Relaxed surfaces of La3Pd4Ge4 (Immm)

Miller indices refer to the conventional cell with roughly a = 4.3 Å, b = 4.4 Å, c = 25.1 Å. A slab's termination, or an adsorbate's site, needn't be the most stable one. Unless it was free, the lattice is the bulk crystal's, which may come from another functional.

A (114) slab (16 Ge, 12 La and 16 Pd atoms), relaxed in r2SCAN:
44
Lattice="6.1187 0 0 2.8517 13.9851 0 0 0 25.4753" pbc="T T F"
Ge 4.856 4.847 7.986
Ge 3.015 8.724 8.151
La 1.752 5.908 8.402
La 6.259 9.819 8.623
Pd 6.279 3.004 8.821
Pd 7.524 12.694 8.78
Pd 3.447 3.056 8.862
Pd 4.787 7.119 8.857
Ge 3.226 11.009 8.925
La 1.731 0.115 8.99
Ge 4.809 1.085 9.432
Ge 1.804 3.474 10.606
Ge 6.421 7.477 10.746
Pd 4.849 11.55 10.799
La 4.904 4.631 11.238
Pd 6.41 1.6 11.398
La 3.336 8.615 11.397
Pd 3.376 1.612 11.454
La 7.834 12.578 11.619
Pd 1.836 5.741 11.693
Ge 6.294 9.734 11.873
Ge 4.729 13.7 12.117
Ge 4.968 2.237 13.359
Ge 3.403 6.204 13.602
Pd 7.861 10.197 13.782
La 1.863 3.359 13.857
Pd 3.47 0.341 14.021
Pd 0.436 0.352 14.078
La 6.361 7.322 14.079
La 4.793 11.307 14.237
Pd 4.848 4.388 14.676
Ge 3.276 8.461 14.729
Ge 7.893 12.464 14.869
Ge 2.037 0.867 16.044
La 5.114 1.837 16.485
Ge 6.471 4.929 16.551
Pd 4.911 8.819 16.618
Pd 6.25 12.882 16.614
Pd 2.173 3.244 16.695
Pd 3.418 12.934 16.654
La 3.438 6.119 16.853
La 7.945 10.029 17.073
Ge 6.682 7.213 17.324
Ge 4.841 11.091 17.489

A (107) slab (16 Ge, 12 La and 16 Pd atoms), relaxed in r2SCAN:
44
Lattice="4.3994 0 0 -2.1997 19.4863 0 0 0 25.2651" pbc="T T F"
Pd 0 4.034 8.02
Ge 0 1.54 8.175
Ge 0 15.317 8.333
Ge 2.2 4.965 8.649
La 0 7.43 8.589
Pd 2.2 9.63 8.575
La 2.2 13.034 8.591
Ge 0 10.717 8.722
La 0 18.577 8.71
Pd 2.2 16.233 8.946
Pd 2.2 2.443 9.027
Pd 0 0.774 10.521
Pd 2.2 6.72 10.52
Ge 0 12.167 10.857
Ge 2.2 17.759 10.906
La 0 4.13 11.048
Ge 2.2 1.695 11.426
La 2.2 9.834 11.444
La 0 15.347 11.483
Ge 0 7.251 11.718
Pd 2.2 12.969 11.867
Pd 0 18.691 11.949
Pd 2.2 17.031 13.316
Pd 2.2 3.267 13.398
Ge 0 8.985 13.547
La 0 0.889 13.782
La 2.2 6.402 13.821
Ge 2.2 14.541 13.839
La 0 12.105 14.217
Ge 0 4.069 14.408
Ge 0 17.963 14.359
Pd 2.2 9.516 14.745
Pd 0 15.462 14.744
Pd 2.2 13.793 16.238
Pd 2.2 0.003 16.319
Ge 0 5.519 16.543
Ge 2.2 11.271 16.616
La 2.2 17.145 16.555
La 2.2 3.201 16.674
Pd 2.2 6.606 16.69
La 0 8.806 16.677
Ge 0 0.919 16.932
Ge 0 14.696 17.09
Pd 0 12.202 17.245

A (105) slab (16 Ge, 12 La and 16 Pd atoms), relaxed in r2SCAN with the first 14 atoms held:
44
Lattice="4.3994 0 0 -2.1997 16.4685 0 0 0 28.6664" pbc="T T F"
Pd 2.2 0.694 12.707
Ge 0 10.566 12.699
La 0 13.827 12.672
La 2.2 8.233 13.511
Pd 2.2 11.478 13.47
Pd 2.2 4.988 13.552
Ge 0 5.9 14.323
Pd 2.2 15.772 14.315
La 0 2.639 14.351
Ge 2.2 13.392 15.088
Ge 2.2 0.329 15.182
Ge 0 7.821 15.947
La 0 11.082 15.919
Pd 0 14.417 15.955
Pd 0 4.729 8.262
Ge 0 2.306 8.626
Ge 2.2 5.726 8.792
Pd 2.2 3.286 9.423
La 2.2 -0.002 9.489
Ge 0 13.212 9.604
Pd 2.2 14.234 10.129
La 2.2 11.028 10.25
Pd 2.2 7.688 10.348
Ge 0 8.71 11.027
Pd 0 2.047 11.089
La 0 5.458 11.144
Ge 2.2 16.102 11.806
Ge 2.2 3.088 11.899
La 2.2 5.447 16.727
Pd 2.2 2.232 16.827
Pd 2.2 8.689 16.889
La 2.2 16.403 17.52
Ge 0 3.211 17.642
Pd 2.2 12.949 17.58
Ge 0 14.105 18.374
Ge 2.2 10.589 18.658
La 0 8.268 19.037
Pd 0 11.719 19.09
Ge 0 4.957 19.544
Pd 2.2 6.022 19.562
La 2.2 2.622 20.014
Pd 0 15.83 20.173
La 2.2 13.632 20.526
Ge 0 0.403 20.633

A (112) slab (32 Ge, 24 La and 32 Pd atoms), relaxed in r2SCAN:
88
Lattice="6.1187 0 0 -0.2077 25.8872 0 0 0 27.5299" pbc="T T F"
Pd 3.19 18.299 7.948
Pd 0.023 18.362 7.943
Pd 1.609 1.309 8.703
La 4.627 15.697 8.848
La 4.722 2.545 8.874
Pd 1.517 14.366 8.854
Ge 1.664 3.741 9.045
Ge 1.57 16.839 9.03
Ge 3.01 10.237 9.13
Ge 2.834 23.101 9.186
La 0.145 11.433 9.378
Ge 3.205 12.636 9.438
La -0.005 24.334 9.37
Ge 3.079 25.513 9.432
Ge 4.664 19.239 9.675
Ge 4.859 6.397 9.795
La 1.603 20.331 9.786
La 1.764 7.483 9.89
Pd 4.782 8.808 10.133
Pd 4.628 21.671 10.197
Pd 3.303 4.686 10.678
Pd 0.229 4.679 10.792
Pd 3.161 17.605 10.935
Pd 0.114 17.614 10.957
Pd 4.893 0.563 11.188
Pd 4.801 13.536 11.189
La 1.818 1.782 11.665
La 1.699 14.742 11.691
Ge 0.242 22.471 11.835
Ge 0.299 9.521 11.904
Ge 4.876 3.005 11.953
Ge 4.738 15.927 12.033
La 3.337 10.789 12.33
La 3.208 23.742 12.343
Ge 1.827 5.597 12.561
Ge 0.198 11.985 12.555
Ge 0.064 24.904 12.553
Ge 1.687 18.595 12.683
La 4.865 6.816 12.95
La 4.731 19.796 12.91
Pd 1.84 8.034 13.177
Pd 1.688 21.013 13.234
Pd 0.329 3.947 13.719
Pd 3.375 3.927 13.704
Pd 0.203 16.904 13.825
Pd 3.25 16.884 13.811
Pd 1.683 25.706 14.296
Pd 1.738 12.798 14.353
La 4.966 1.035 14.619
La 4.832 14.015 14.58
Ge 1.891 2.236 14.847
Ge 3.381 8.846 14.975
Ge 1.752 15.235 14.969
Ge 3.307 21.815 14.977
La 0.242 10.042 15.2
La 0.163 22.977 15.187
Ge 4.959 4.905 15.497
Ge 3.279 11.31 15.625
Ge 4.821 17.826 15.577
Ge 3.129 24.247 15.695
La 1.88 6.09 15.839
La 1.76 19.049 15.865
Pd 4.896 7.295 16.34
Pd 4.804 20.268 16.342
Pd 0.418 3.226 16.595
Pd 3.465 3.217 16.573
Pd 3.349 16.152 16.738
Pd 0.275 16.145 16.852
Pd 4.862 25.048 17.332
Pd 4.915 12.023 17.397
La 1.814 13.348 17.64
La 1.975 0.5 17.744
Ge 4.839 14.434 17.735
Ge 5.033 1.592 17.854
Ge 0.373 8.196 18.092
Ge 0.292 21.206 18.098
La 3.433 9.399 18.152
La 3.375 22.384 18.16
Ge 0.536 23.617 18.344
Ge 0.568 10.594 18.4
Ge 2.009 3.992 18.5
Ge 1.914 17.091 18.485
La 5.07 5.134 18.682
Pd 2.062 6.466 18.676
La 4.975 18.286 18.656
Pd 1.97 19.522 18.827
Pd 0.388 2.532 19.582
Pd 3.555 2.47 19.586

A (103) slab (12 Ge, 9 La and 12 Pd atoms), relaxed in r2SCAN:
33
Lattice="4.3994 0 0 -2.1997 14.1024 0 0 0 27.436" pbc="T T F"
La 2.2 1.254 8.174
Ge 0 12.231 8.826
Pd 2.2 13.398 9.014
Pd 0 3.591 9.219
Ge 2.2 4.772 9.478
La 2.199 10.242 9.91
Ge 0 1.405 10.372
Pd 2.2 7.012 10.693
Pd 2.199 2.662 10.881
Ge 0 8.176 11.16
La 0 13.501 11.733
La 0 5.055 11.91
Ge 0 10.356 12.386
Pd 0 1.732 12.824
Pd 2.2 11.426 12.918
Ge 2.2 3.013 13.353
La 2.2 8.332 13.718
Ge 2.199 13.651 14.083
Pd 2.199 5.237 14.518
Pd 2.199 0.83 14.612
Ge 0 6.308 15.05
La 0 11.609 15.526
La 0 3.163 15.703
Ge 0 8.488 16.276
Pd 2.2 14.002 16.555
Pd 2.2 9.651 16.743
Ge 2.2 1.157 17.064
La 2.2 6.422 17.526
Ge 2.2 11.892 17.958
Pd 0 13.072 18.217
Pd 2.2 3.265 18.422
Ge 0 4.433 18.61
La 0 1.307 19.262
